Relaxed structures from a DFT study of a vacancy of O at the 180° domain wall on (100) in tetragonal PbTiO3

They can include metastable forms and reference structures, such as a clean host or a free molecule. Learned potentials proposed many of the starting structures, and made any amorphous part.

The defect with the wall at one place (O107Pb36Ti36, charge +2), relaxed in r2SCAN+rVV10:
179
Lattice="8.2658 0 0 0 7.8106 0 0.0004 0.0001 35.1343" pbc="T T T"
Pb 4.108 0.188 0.006
Pb 8.238 0.188 0.01
O 2.046 1.876 0.002
O 6.179 1.877 0.003
Pb 4.109 4.095 0.005
Pb 8.239 4.094 0.008
O 2.047 5.783 0.001
O 6.177 5.781 0.002
O 0.085 1.927 1.926
O 4.217 1.927 1.926
Ti 1.896 2.011 1.944
Ti 6.027 2.01 1.945
O 0.085 5.832 1.924
O 4.217 5.833 1.927
Ti 1.896 5.916 1.943
Ti 6.028 5.916 1.943
O 2.157 3.886 1.967
O 6.29 3.886 1.969
O 2.157 7.791 1.968
O 6.29 7.792 1.967
Pb 3.784 0.037 3.889
Pb 7.917 0.037 3.889
O 2.195 1.932 3.911
O 6.328 1.932 3.911
Pb 3.784 3.943 3.889
Pb 7.917 3.943 3.888
O 2.194 5.837 3.911
O 6.329 5.838 3.911
Ti 1.882 1.963 5.845
Ti 6.014 1.963 5.845
Ti 1.883 5.868 5.845
Ti 6.014 5.868 5.845
O 0.109 1.942 5.865
O 4.242 1.942 5.865
O 2.205 3.898 5.87
O 6.338 3.898 5.869
O 0.11 5.847 5.867
O 4.242 5.847 5.864
O 2.205 7.803 5.87
O 6.338 7.803 5.87
Pb 3.794 0.029 7.771
Pb 7.927 0.028 7.769
O 2.209 1.936 7.818
O 6.341 1.937 7.817
Pb 3.794 3.934 7.771
Pb 7.927 3.936 7.769
O 2.211 5.841 7.818
O 6.34 5.841 7.819
O 0.112 1.936 9.809
O 4.246 1.934 9.809
Ti 1.916 1.998 9.751
Ti 6.05 1.997 9.75
O 2.199 3.891 9.778
O 6.331 3.891 9.78
O 0.114 5.838 9.805
O 4.247 5.84 9.815
Ti 1.917 5.903 9.751
Ti 6.051 5.904 9.753
O 2.196 7.796 9.777
O 6.331 7.797 9.777
Pb 4.049 0.142 11.645
Pb 8.177 0.14 11.643
Pb 4.046 4.041 11.64
Pb 8.172 4.043 11.638
O 2.111 1.892 11.72
O 6.247 1.891 11.719
O 2.107 5.797 11.723
O 6.259 5.799 11.723
Ti 2.217 1.989 13.631
Ti 6.349 1.989 13.633
Ti 2.219 5.893 13.631
Ti 6.345 5.894 13.641
O 4.028 1.923 13.663
O 8.161 1.921 13.671
O 1.969 3.883 13.711
O 6.101 3.882 13.709
O 4.032 5.828 13.663
O 8.162 5.829 13.698
O 1.969 7.784 13.71
O 6.099 7.786 13.708
Pb 0.302 0.003 15.534
Pb 4.438 0.004 15.541
Pb 0.3 3.943 15.534
Pb 4.436 3.94 15.541
O 1.913 1.926 15.643
O 6.036 1.927 15.636
O 6.011 5.835 15.646
O 1.929 5.833 15.659
Ti 2.169 1.947 17.525
Ti 6.344 1.946 17.518
O 3.963 1.937 17.628
O 8.121 1.937 17.593
O 1.875 3.89 17.634
O 6.009 3.887 17.601
O 8.109 5.842 17.554
Ti 2.177 5.851 17.56
Ti 6.343 5.851 17.564
O 1.875 7.797 17.634
O 6.008 7.8 17.603
O 3.952 5.842 17.665
Pb 4.385 0.09 19.387
Pb 4.389 3.801 19.387
Pb 0.256 0.039 19.454
O 1.832 1.938 19.544
O 5.985 1.939 19.531
Pb 0.257 3.847 19.454
O 1.751 5.844 19.614
O 6.112 5.842 19.577
Ti 2.142 1.942 21.471
O 3.914 1.939 21.485
Ti 6.319 1.945 21.469
O 8.08 1.941 21.482
O 1.793 3.938 21.486
O 6.072 3.924 21.489
Ti 2.221 5.847 21.472
O 4.024 5.846 21.473
Ti 5.87 5.85 21.464
O 1.793 7.754 21.486
O 6.073 7.765 21.488
O 1.819 1.941 23.422
O 5.974 1.94 23.433
O 1.745 5.846 23.353
O 6.091 5.845 23.392
Pb 0.249 0.043 23.478
Pb 4.389 0.087 23.536
Pb 0.25 3.841 23.478
Pb 4.392 3.8 23.535
O 3.945 1.941 25.329
O 1.852 3.893 25.336
O 3.929 5.847 25.298
O 1.852 7.801 25.335
Ti 2.156 1.943 25.413
Ti 6.325 1.943 25.424
O 8.099 1.941 25.365
O 5.989 3.89 25.367
Ti 2.159 5.848 25.372
Ti 6.326 5.848 25.366
O 8.089 5.847 25.401
O 5.989 7.803 25.367
O 1.879 1.94 27.317
O 6.002 1.94 27.324
O 1.891 5.846 27.303
O 5.978 5.846 27.317
Pb 0.28 3.918 27.378
Pb 4.416 3.918 27.376
Pb 0.281 7.789 27.379
Pb 4.416 7.788 27.377
O 3.973 1.94 29.283
O 8.106 1.94 29.276
Ti 2.203 1.952 29.302
Ti 6.334 1.952 29.304
O 1.88 3.896 29.262
O 6.011 3.895 29.263
O 3.974 5.846 29.28
O 8.107 5.846 29.252
Ti 2.202 5.857 29.299
Ti 6.331 5.857 29.291
O 1.88 7.798 29.262
O 6.011 7.8 29.263
O 1.888 1.931 31.226
O 6.025 1.93 31.228
O 1.887 5.836 31.222
O 6.03 5.836 31.224
Pb 0.3 0.033 31.259
Pb 4.433 0.031 31.259
Pb 0.3 3.934 31.259
Pb 4.434 3.937 31.259
O 4.003 1.926 33.21
O 8.137 1.925 33.21
Ti 2.192 2.008 33.202
Ti 6.326 2.008 33.202
O 1.93 3.885 33.165
O 6.066 3.885 33.167
O 4.003 5.83 33.207
O 8.138 5.831 33.211
Ti 2.191 5.913 33.2
Ti 6.327 5.913 33.197
O 1.932 7.79 33.164
O 6.065 7.79 33.168

The defect with the wall at one place (O107Pb36Ti36, charge +2), relaxed in r2SCAN+rVV10:
179
Lattice="8.2658 0 0 0 7.8106 0 0.0004 0.0001 35.1343" pbc="T T T"
O 1.978 1.882 0.007
O 6.115 1.881 0.008
O 1.966 5.788 0.011
O 6.119 5.787 0.012
O 4.189 1.917 1.945
Ti 1.866 1.995 1.925
Ti 6.001 1.995 1.923
O 4.186 5.825 1.946
Ti 1.869 5.899 1.934
Ti 6 5.899 1.923
O 0.055 1.918 1.954
O 2.119 3.88 1.995
O 6.248 3.88 1.997
O 0.053 5.824 1.98
O 2.119 7.784 1.992
O 6.251 7.782 1.996
Pb 3.776 0.008 3.835
Pb 7.911 0.009 3.833
Pb 3.778 3.946 3.836
Pb 7.913 3.948 3.834
O 2.18 1.923 3.921
O 6.302 1.923 3.929
O 2.204 5.833 3.93
O 6.288 5.83 3.945
Ti 1.87 1.946 5.808
Ti 6.042 1.948 5.817
O 0.104 5.84 5.84
O 0.094 1.935 5.876
O 4.249 1.935 5.912
O 2.204 3.886 5.882
O 6.34 3.887 5.917
O 4.261 5.84 5.947
Ti 1.869 5.852 5.857
Ti 6.035 5.853 5.853
O 2.204 7.798 5.886
O 6.34 7.795 5.917
Pb 7.954 0.041 7.747
Pb 3.823 0.09 7.682
Pb 3.816 3.803 7.683
Pb 7.953 3.847 7.746
O 2.227 1.937 7.814
O 6.379 1.935 7.827
O 2.102 5.837 7.859
O 6.459 5.842 7.896
O 0.13 1.938 9.766
Ti 1.891 1.946 9.76
O 4.295 1.938 9.768
Ti 6.067 1.943 9.76
O 2.139 3.921 9.77
O 6.416 3.935 9.767
O 4.186 5.846 9.762
Ti 5.989 5.848 9.761
Ti 2.34 5.851 9.759
O 2.137 7.763 9.767
O 6.417 7.751 9.767
O 6.464 5.843 11.636
O 2.233 1.937 11.716
O 6.388 1.938 11.705
O 2.112 5.842 11.674
Pb 7.96 0.042 11.769
Pb 3.824 0.088 11.832
Pb 3.82 3.798 11.83
Pb 7.959 3.842 11.77
O 0.107 1.938 13.649
O 4.262 1.939 13.613
O 2.216 3.888 13.649
O 6.354 3.89 13.618
O 4.277 5.844 13.581
O 2.217 7.801 13.649
O 6.354 7.798 13.618
Ti 1.881 1.941 13.714
Ti 6.053 1.942 13.704
O 0.117 5.844 13.686
Ti 1.88 5.847 13.659
Ti 6.048 5.847 13.664
O 2.201 1.937 15.609
O 6.324 1.938 15.602
O 2.226 5.843 15.601
O 6.312 5.843 15.587
Pb 3.79 3.916 15.671
Pb 7.925 3.917 15.675
Pb 3.789 7.787 15.672
Pb 7.925 7.787 15.675
O 2.191 3.892 17.546
O 6.322 3.894 17.545
O 0.096 5.843 17.536
O 2.191 7.797 17.547
O 6.322 7.796 17.545
O 0.097 1.937 17.56
Ti 1.869 1.95 17.595
O 4.229 1.937 17.567
Ti 5.999 1.949 17.594
O 4.227 5.843 17.565
Ti 1.872 5.855 17.583
Ti 6 5.855 17.592
O 2.175 1.928 19.514
O 6.311 1.928 19.512
O 2.169 5.832 19.51
O 6.312 5.833 19.508
Pb 3.768 0.028 19.557
Pb 7.901 0.031 19.557
Pb 3.767 3.934 19.557
Pb 7.9 3.932 19.558
O 6.264 3.882 21.448
O 6.264 7.787 21.448
O 0.061 1.923 21.494
O 4.194 1.922 21.494
Ti 1.873 2.005 21.493
Ti 6.006 2.004 21.495
O 2.131 3.882 21.452
O 0.059 5.827 21.496
O 4.195 5.828 21.491
Ti 1.871 5.91 21.489
Ti 6.007 5.91 21.493
O 2.129 7.787 21.452
Pb 4.102 0.186 23.443
Pb 8.24 0.185 23.445
O 2.013 1.875 23.425
O 6.146 1.876 23.424
Pb 4.102 4.093 23.441
Pb 8.239 4.092 23.444
O 2.014 5.781 23.424
O 6.144 5.781 23.423
O 3.981 1.928 25.346
O 8.114 1.927 25.345
O 3.981 5.832 25.346
O 8.113 5.834 25.343
Ti 2.17 2.011 25.372
Ti 6.303 2.011 25.37
O 1.905 3.887 25.387
O 6.041 3.886 25.387
Ti 2.171 5.916 25.37
Ti 6.302 5.916 25.37
O 1.907 7.792 25.387
O 6.038 7.792 25.387
Pb 0.286 0.038 27.323
Pb 4.419 0.039 27.323
O 1.874 1.932 27.332
O 6.007 1.932 27.333
Pb 0.285 3.944 27.323
Pb 4.419 3.944 27.322
O 1.873 5.838 27.332
O 6.008 5.838 27.333
O 3.964 1.941 29.286
O 8.097 1.941 29.286
Ti 2.191 1.965 29.273
Ti 6.324 1.965 29.273
O 1.867 3.898 29.288
O 6.001 3.898 29.289
O 3.964 5.846 29.285
O 8.096 5.847 29.288
Ti 2.192 5.87 29.273
Ti 6.323 5.87 29.273
O 1.868 7.803 29.289
O 6 7.803 29.29
Pb 0.282 0.035 31.203
Pb 4.415 0.036 31.205
O 1.869 1.934 31.239
O 6.001 1.934 31.239
Pb 0.281 3.943 31.203
Pb 4.415 3.941 31.204
O 1.87 5.839 31.24
O 5.999 5.838 31.24
O 3.969 1.932 33.23
O 8.103 1.931 33.229
Ti 2.162 2.006 33.176
Ti 6.296 2.006 33.178
O 1.885 3.889 33.197
O 6.02 3.888 33.196
O 3.968 5.835 33.236
O 8.101 5.836 33.225
Ti 2.162 5.912 33.181
Ti 6.294 5.913 33.178
O 1.887 7.794 33.194
O 6.021 7.793 33.194
Pb 0.018 0.165 35.076
Pb 4.144 0.167 35.082
Pb 0.022 4.069 35.071
Pb 4.149 4.065 35.077

The defect with the wall at one place (O107Pb36Ti36, charge +2), relaxed in r2SCAN+rVV10:
179
Lattice="8.2658 0 0 0 7.8106 0 0.0004 0.0001 35.1343" pbc="T T T"
O 1.978 1.889 0.005
O 6.11 1.889 0.005
O 1.976 5.795 0.005
O 6.111 5.794 0.005
O 0.046 1.926 1.946
O 4.179 1.926 1.948
Ti 1.859 2.001 1.923
Ti 5.992 2.001 1.924
O 0.046 5.831 1.948
O 4.178 5.832 1.947
Ti 1.86 5.906 1.922
Ti 5.992 5.906 1.924
O 2.11 3.886 1.988
O 6.242 3.886 1.987
O 2.11 7.791 1.988
O 6.242 7.791 1.986
Pb 3.764 0.031 3.838
Pb 7.896 0.029 3.839
Pb 3.765 3.936 3.838
Pb 7.896 3.937 3.839
O 2.165 1.932 3.922
O 6.297 1.932 3.921
O 2.165 5.838 3.923
O 6.295 5.838 3.922
Ti 1.865 1.955 5.823
Ti 6 1.955 5.824
Ti 1.866 5.86 5.822
Ti 5.999 5.86 5.828
O 0.09 1.942 5.879
O 4.224 1.942 5.882
O 2.185 3.897 5.894
O 6.317 3.897 5.893
O 0.091 5.848 5.877
O 4.223 5.848 5.886
O 2.185 7.802 5.894
O 6.317 7.802 5.893
Pb 3.796 0.007 7.722
Pb 7.923 0.002 7.727
Pb 3.796 3.906 7.722
Pb 7.923 3.91 7.727
O 2.203 1.944 7.833
O 6.334 1.943 7.83
O 2.193 5.848 7.838
O 6.339 5.849 7.834
Ti 1.918 1.958 9.732
Ti 6.051 1.957 9.735
Ti 1.931 5.862 9.734
Ti 6.046 5.862 9.744
O 0.123 1.944 9.817
O 4.254 1.944 9.825
O 2.211 3.899 9.815
O 6.34 3.899 9.802
O 0.128 5.851 9.845
O 4.245 5.85 9.818
O 2.212 7.803 9.815
O 6.34 7.802 9.803
Pb 3.997 0.009 11.595
Pb 4 3.938 11.599
Pb 8.124 3.944 11.59
Pb 8.126 7.807 11.586
O 2.157 1.938 11.737
O 6.29 1.939 11.727
O 6.263 5.842 11.733
O 2.184 5.846 11.754
Ti 2.19 1.955 13.615
Ti 6.383 1.954 13.611
Ti 2.212 5.86 13.648
O 4.032 1.944 13.735
O 8.198 1.943 13.699
O 6.119 3.893 13.716
O 8.185 5.849 13.654
Ti 6.385 5.86 13.653
O 6.119 7.806 13.716
O 1.986 3.896 13.751
O 4.023 5.847 13.783
O 1.988 7.803 13.752
Pb 4.415 0.1 15.447
Pb 4.419 3.804 15.447
Pb 0.296 0.045 15.536
Pb 0.296 3.857 15.535
O 6.044 1.945 15.641
O 1.893 1.945 15.656
O 6.193 5.848 15.69
O 1.793 5.85 15.728
Ti 5.915 5.855 17.546
Ti 2.186 1.95 17.561
O 3.959 1.947 17.595
O 8.125 1.947 17.588
Ti 6.361 1.95 17.556
O 1.836 3.944 17.601
O 6.12 3.932 17.61
Ti 2.264 5.854 17.565
O 4.068 5.853 17.555
O 1.837 7.759 17.601
O 6.12 7.771 17.608
O 1.85 1.947 19.533
O 6.007 1.947 19.542
O 1.782 5.852 19.465
O 6.115 5.852 19.504
Pb 0.285 0.053 19.561
Pb 4.434 0.093 19.609
Pb 0.285 3.843 19.562
Pb 4.436 3.805 19.609
O 3.972 1.947 21.437
O 3.954 5.853 21.41
Ti 2.186 1.948 21.502
Ti 6.348 1.948 21.516
O 8.121 1.948 21.473
O 1.875 3.899 21.45
O 6.012 3.896 21.479
Ti 2.185 5.854 21.456
Ti 6.349 5.854 21.451
O 8.112 5.853 21.509
O 1.875 7.807 21.45
O 6.012 7.81 21.479
O 1.895 1.948 23.422
O 6.015 1.948 23.429
O 1.904 5.854 23.409
O 5.992 5.853 23.423
Pb 0.297 3.92 23.451
Pb 4.43 3.921 23.451
Pb 0.297 7.789 23.451
Pb 4.43 7.788 23.451
O 3.977 1.949 25.385
O 8.11 1.949 25.377
Ti 2.209 1.95 25.386
Ti 6.34 1.95 25.388
O 1.885 3.903 25.373
O 6.016 3.902 25.374
Ti 2.208 5.856 25.381
O 3.979 5.854 25.381
Ti 6.337 5.856 25.374
O 8.111 5.854 25.354
O 1.885 7.805 25.373
O 6.016 7.807 25.374
Pb 0.296 0.003 27.328
Pb 4.43 0.001 27.329
O 1.881 1.948 27.331
O 6.019 1.948 27.332
Pb 0.296 3.906 27.328
Pb 4.43 3.908 27.329
O 1.881 5.854 27.327
O 6.023 5.854 27.328
O 3.972 1.948 29.288
O 8.105 1.948 29.289
Ti 2.2 1.958 29.28
Ti 6.334 1.958 29.281
O 1.877 3.902 29.284
O 6.011 3.902 29.287
Ti 2.2 5.864 29.278
O 3.971 5.853 29.285
Ti 6.335 5.864 29.276
O 8.106 5.853 29.29
O 1.877 7.807 29.284
O 6.011 7.807 29.287
Pb 0.287 0.031 31.208
Pb 4.421 0.03 31.208
O 1.874 1.94 31.236
O 6.006 1.94 31.237
Pb 0.287 3.937 31.208
Pb 4.421 3.938 31.207
O 1.875 5.845 31.235
O 6.005 5.846 31.236
O 3.97 1.937 33.227
O 8.103 1.937 33.226
Ti 2.164 2.008 33.18
Ti 6.297 2.007 33.18
O 1.889 3.894 33.19
O 6.022 3.894 33.19
O 3.97 5.842 33.227
O 8.103 5.842 33.225
Ti 2.164 5.913 33.18
Ti 6.297 5.913 33.179
O 1.889 7.799 33.189
O 6.022 7.799 33.19
Pb 0.008 0.165 35.082
Pb 4.143 0.164 35.081
Pb 0.008 4.071 35.082
Pb 4.144 4.069 35.08

The defect with the wall at one place (O107Pb36Ti36, charge +2), relaxed in r2SCAN+rVV10:
179
Lattice="8.2658 0 0 0 7.8106 0 0.0004 0.0001 35.1343" pbc="T T T"
O 2.009 1.88 0.003
O 6.143 1.88 0.004
O 2.008 5.786 0.003
O 6.143 5.785 0.003
O 0.054 1.926 1.935
O 4.187 1.926 1.934
Ti 1.866 2.007 1.934
Ti 5.999 2.007 1.933
O 0.054 5.831 1.936
O 4.187 5.832 1.933
Ti 1.866 5.912 1.934
Ti 5.999 5.913 1.933
O 2.122 3.886 1.977
O 6.254 3.886 1.978
O 2.121 7.791 1.978
O 6.255 7.791 1.978
Pb 3.753 0.032 3.87
Pb 7.888 0.033 3.869
O 2.16 1.932 3.916
O 6.293 1.932 3.917
Pb 3.753 3.939 3.87
Pb 7.887 3.939 3.869
O 2.161 5.837 3.917
O 6.291 5.837 3.918
Ti 1.846 1.955 5.833
Ti 5.979 1.955 5.832
Ti 1.845 5.86 5.835
Ti 5.979 5.86 5.833
O 0.072 1.943 5.871
O 4.206 1.943 5.87
O 2.166 3.897 5.881
O 6.3 3.897 5.884
O 0.072 5.848 5.868
O 4.206 5.848 5.875
O 2.166 7.802 5.881
O 6.3 7.802 5.883
Pb 3.761 0 7.757
Pb 7.896 0.001 7.756
O 2.167 1.944 7.825
O 6.304 1.944 7.827
Pb 3.761 3.904 7.757
Pb 7.896 3.902 7.755
O 2.16 5.848 7.831
O 6.306 5.85 7.83
Ti 1.859 1.947 9.735
Ti 5.99 1.948 9.733
Ti 1.866 5.853 9.743
Ti 5.989 5.853 9.733
O 0.085 1.945 9.79
O 4.219 1.946 9.782
O 2.179 3.899 9.8
O 6.312 3.901 9.798
O 0.088 5.851 9.819
O 4.217 5.851 9.778
O 2.18 7.804 9.798
O 6.311 7.802 9.8
Pb 3.777 3.911 11.643
Pb 7.918 3.916 11.632
Pb 3.777 7.798 11.644
Pb 7.917 7.796 11.634
O 2.184 1.943 11.733
O 6.31 1.947 11.739
O 2.223 5.852 11.745
O 6.293 5.85 11.759
Ti 1.86 1.951 13.63
Ti 6.052 1.953 13.635
O 0.072 1.946 13.703
O 4.239 1.948 13.737
O 2.2 3.896 13.691
O 6.327 3.899 13.734
O 0.099 5.85 13.656
Ti 1.871 5.86 13.669
Ti 6.057 5.86 13.665
O 2.199 7.806 13.696
O 6.326 7.804 13.726
O 4.273 5.85 13.816
Pb 3.891 3.824 15.445
Pb 3.896 0.124 15.461
Pb 8.007 3.88 15.542
Pb 8.002 0.05 15.557
O 2.146 1.942 15.609
O 6.281 1.935 15.634
O 2.049 5.834 15.666
O 6.497 5.851 15.716
O 4.109 5.859 17.532
O 3.982 1.945 17.611
O 8.166 1.943 17.6
Ti 2.178 1.982 17.569
Ti 6.372 1.977 17.582
O 1.914 3.938 17.586
O 6.231 3.937 17.578
Ti 2.284 5.876 17.552
Ti 5.94 5.875 17.571
O 1.91 7.749 17.58
O 6.226 7.76 17.584
O 1.875 1.939 19.524
O 6.026 1.947 19.532
O 1.801 5.846 19.454
O 6.137 5.841 19.482
Pb 0.305 0.055 19.555
Pb 4.415 0.118 19.63
Pb 4.426 3.813 19.636
Pb 0.304 3.86 19.568
O 3.986 1.947 21.412
O 1.898 3.897 21.436
O 3.971 5.849 21.39
O 1.9 7.806 21.437
Ti 2.193 1.95 21.511
Ti 6.369 1.95 21.521
O 8.143 1.946 21.458
O 6.028 3.896 21.463
Ti 2.199 5.857 21.459
Ti 6.364 5.858 21.46
O 8.127 5.851 21.494
O 6.029 7.809 21.458
O 1.913 1.946 23.414
O 6.033 1.945 23.418
O 1.92 5.851 23.399
O 6.009 5.854 23.409
Pb 0.312 3.925 23.472
Pb 4.446 3.922 23.468
Pb 0.312 7.788 23.471
Pb 4.446 7.79 23.47
O 8.127 5.853 25.341
O 3.994 1.947 25.374
Ti 6.356 1.95 25.397
O 8.126 1.947 25.366
Ti 2.225 1.95 25.397
O 1.902 3.902 25.36
O 6.033 3.901 25.358
Ti 2.225 5.855 25.391
O 3.997 5.853 25.368
Ti 6.352 5.855 25.385
O 1.902 7.804 25.359
O 6.032 7.805 25.359
O 1.899 1.946 27.324
O 6.036 1.947 27.325
O 1.899 5.852 27.319
O 6.041 5.851 27.32
Pb 0.313 0.003 27.351
Pb 4.446 0.002 27.351
Pb 0.313 3.906 27.351
Pb 4.447 3.907 27.351
O 3.989 1.946 29.28
O 8.123 1.946 29.281
Ti 2.218 1.958 29.293
Ti 6.351 1.958 29.293
O 1.894 3.9 29.272
O 6.028 3.9 29.275
Ti 2.217 5.863 29.29
O 3.989 5.851 29.277
Ti 6.352 5.863 29.288
O 8.123 5.851 29.281
O 1.894 7.805 29.273
O 6.028 7.805 29.274
Pb 0.304 0.033 31.235
Pb 4.438 0.033 31.234
O 1.893 1.936 31.23
O 6.025 1.936 31.231
Pb 0.304 3.94 31.234
Pb 4.438 3.94 31.234
O 1.894 5.841 31.23
O 6.024 5.842 31.23
O 3.99 1.932 33.22
O 8.123 1.931 33.219
Ti 2.181 2.011 33.192
Ti 6.314 2.011 33.192
O 1.914 3.889 33.178
O 6.048 3.889 33.177
O 3.99 5.836 33.22
O 8.123 5.837 33.218
Ti 2.181 5.916 33.192
Ti 6.314 5.916 33.191
O 1.915 7.794 33.177
O 6.047 7.794 33.177
Pb 4.117 0.184 35.115
Pb 8.251 0.184 35.115
Pb 4.117 4.089 35.115
Pb 8.25 4.089 35.114

The defect with the wall at one place (O107Pb36Ti36, charge +2), relaxed in r2SCAN+rVV10:
179
Lattice="8.2658 0 0 0 7.8106 0 0.0004 0.0001 35.1343" pbc="T T T"
Pb 4.091 0.184 0.024
Pb 8.225 0.184 0.025
O 2.064 1.88 0.002
O 6.198 1.88 0.002
Pb 4.093 4.089 0.024
Pb 8.224 4.09 0.025
O 2.063 5.786 0.002
O 6.199 5.785 0.002
O 0.085 1.931 1.92
O 4.218 1.931 1.919
Ti 1.894 2.01 1.947
Ti 6.027 2.01 1.947
O 0.085 5.836 1.922
O 4.218 5.836 1.919
Ti 1.894 5.916 1.948
Ti 6.027 5.916 1.948
O 2.16 3.889 1.962
O 6.293 3.889 1.962
O 2.16 7.794 1.962
O 6.293 7.794 1.962
Pb 3.77 0.032 3.905
Pb 7.904 0.033 3.905
O 2.183 1.936 3.909
O 6.316 1.936 3.909
Pb 3.771 3.94 3.905
Pb 7.904 3.94 3.905
O 2.184 5.841 3.909
O 6.314 5.841 3.91
Ti 1.857 1.957 5.846
Ti 5.991 1.957 5.846
Ti 5.991 5.862 5.849
O 0.086 1.945 5.858
O 4.219 1.945 5.859
O 2.18 3.9 5.864
O 6.314 3.9 5.867
O 0.085 5.851 5.857
Ti 1.856 5.862 5.85
O 4.219 5.851 5.862
O 2.18 7.805 5.865
O 6.314 7.805 5.867
Pb 3.762 0.002 7.788
Pb 7.895 0.003 7.788
O 2.172 1.947 7.815
O 6.309 1.946 7.816
Pb 3.762 3.907 7.787
Pb 7.895 3.905 7.788
O 2.167 5.851 7.819
O 6.309 5.851 7.82
Ti 1.852 1.95 9.742
Ti 5.984 1.95 9.742
Ti 5.984 5.855 9.748
O 0.082 1.947 9.772
O 4.214 1.947 9.765
O 2.176 3.901 9.782
O 6.306 3.902 9.779
O 0.082 5.852 9.797
Ti 1.857 5.855 9.753
O 4.212 5.852 9.771
O 2.176 7.805 9.78
O 6.306 7.804 9.779
O 2.176 1.944 11.722
O 6.295 1.946 11.725
Pb 3.763 3.922 11.67
Pb 7.897 3.925 11.667
O 2.199 5.853 11.731
O 6.289 5.851 11.74
Pb 3.763 7.791 11.669
Pb 7.896 7.788 11.668
Ti 1.84 1.95 13.618
Ti 6.016 1.95 13.628
O 0.082 5.851 13.645
O 0.066 1.946 13.681
O 4.222 1.947 13.727
O 2.18 3.895 13.676
O 6.311 3.897 13.703
O 4.237 5.849 13.749
Ti 1.845 5.858 13.678
Ti 6.009 5.857 13.679
O 2.18 7.809 13.681
O 6.309 7.805 13.702
Pb 3.793 0.117 15.51
Pb 3.782 3.814 15.503
Pb 7.904 0.054 15.583
O 2.182 1.947 15.607
O 6.333 1.94 15.614
Pb 7.904 3.86 15.571
O 2.073 5.841 15.658
O 6.407 5.846 15.686
O 0.042 1.943 17.54
O 4.226 1.947 17.528
Ti 1.835 1.977 17.558
Ti 6.031 1.981 17.57
O 1.975 3.937 17.563
O 6.295 3.938 17.553
Ti 2.268 5.875 17.569
O 4.099 5.857 17.607
Ti 5.924 5.874 17.587
O 6.297 7.749 17.558
O 1.982 7.759 17.556
O 1.711 5.851 19.424
O 1.927 1.935 19.505
O 6.062 1.942 19.53
O 6.158 5.837 19.473
Pb 0.207 0.049 19.583
Pb 0.202 3.878 19.597
Pb 4.315 0.12 19.678
Pb 4.318 3.821 19.694
O 3.935 5.851 21.325
O 3.97 1.947 21.402
O 8.136 1.948 21.437
O 1.883 3.899 21.405
O 6.007 3.896 21.448
O 1.882 7.805 21.413
O 6.01 7.806 21.443
Ti 2.157 1.952 21.504
Ti 6.349 1.95 21.511
O 8.109 5.849 21.483
Ti 2.151 5.86 21.474
Ti 6.337 5.859 21.471
O 1.899 1.948 23.4
O 6.024 1.944 23.406
O 1.915 5.85 23.38
O 5.986 5.852 23.395
Pb 0.291 3.915 23.507
Pb 4.431 3.911 23.497
Pb 0.291 7.796 23.506
Pb 4.431 7.798 23.495
O 8.123 1.946 25.35
O 1.897 3.902 25.342
O 6.029 3.9 25.339
O 8.12 5.851 25.321
O 1.898 7.802 25.34
O 6.029 7.804 25.341
Ti 2.219 1.948 25.406
O 3.99 1.946 25.358
Ti 6.349 1.948 25.405
Ti 2.219 5.853 25.406
O 3.992 5.852 25.361
Ti 6.343 5.853 25.397
O 1.904 1.944 27.313
O 6.041 1.945 27.314
O 6.048 5.849 27.309
O 1.901 5.851 27.309
Pb 0.312 0.002 27.384
Pb 4.447 0 27.383
Pb 0.312 3.903 27.384
Pb 4.447 3.905 27.383
O 4.002 1.943 29.268
O 8.136 1.943 29.269
Ti 2.229 1.956 29.307
Ti 6.362 1.956 29.306
O 1.908 3.897 29.256
O 6.042 3.898 29.259
O 4.001 5.848 29.265
O 8.136 5.848 29.271
Ti 2.228 5.861 29.306
Ti 6.364 5.861 29.304
O 1.907 7.803 29.256
O 6.042 7.802 29.258
O 1.915 1.932 31.223
O 6.047 1.932 31.223
O 1.917 5.837 31.222
O 6.046 5.838 31.222
Pb 0.32 0.034 31.271
Pb 4.454 0.033 31.27
Pb 0.321 3.939 31.271
Pb 4.454 3.94 31.269
O 4.021 1.926 33.206
O 8.154 1.926 33.205
Ti 2.209 2.008 33.206
Ti 6.341 2.008 33.206
O 1.953 3.886 33.162
O 6.086 3.886 33.162
O 4.021 5.832 33.207
O 8.154 5.831 33.203
Ti 2.209 5.913 33.206
Ti 6.342 5.913 33.205
O 1.953 7.791 33.162
O 6.086 7.791 33.162
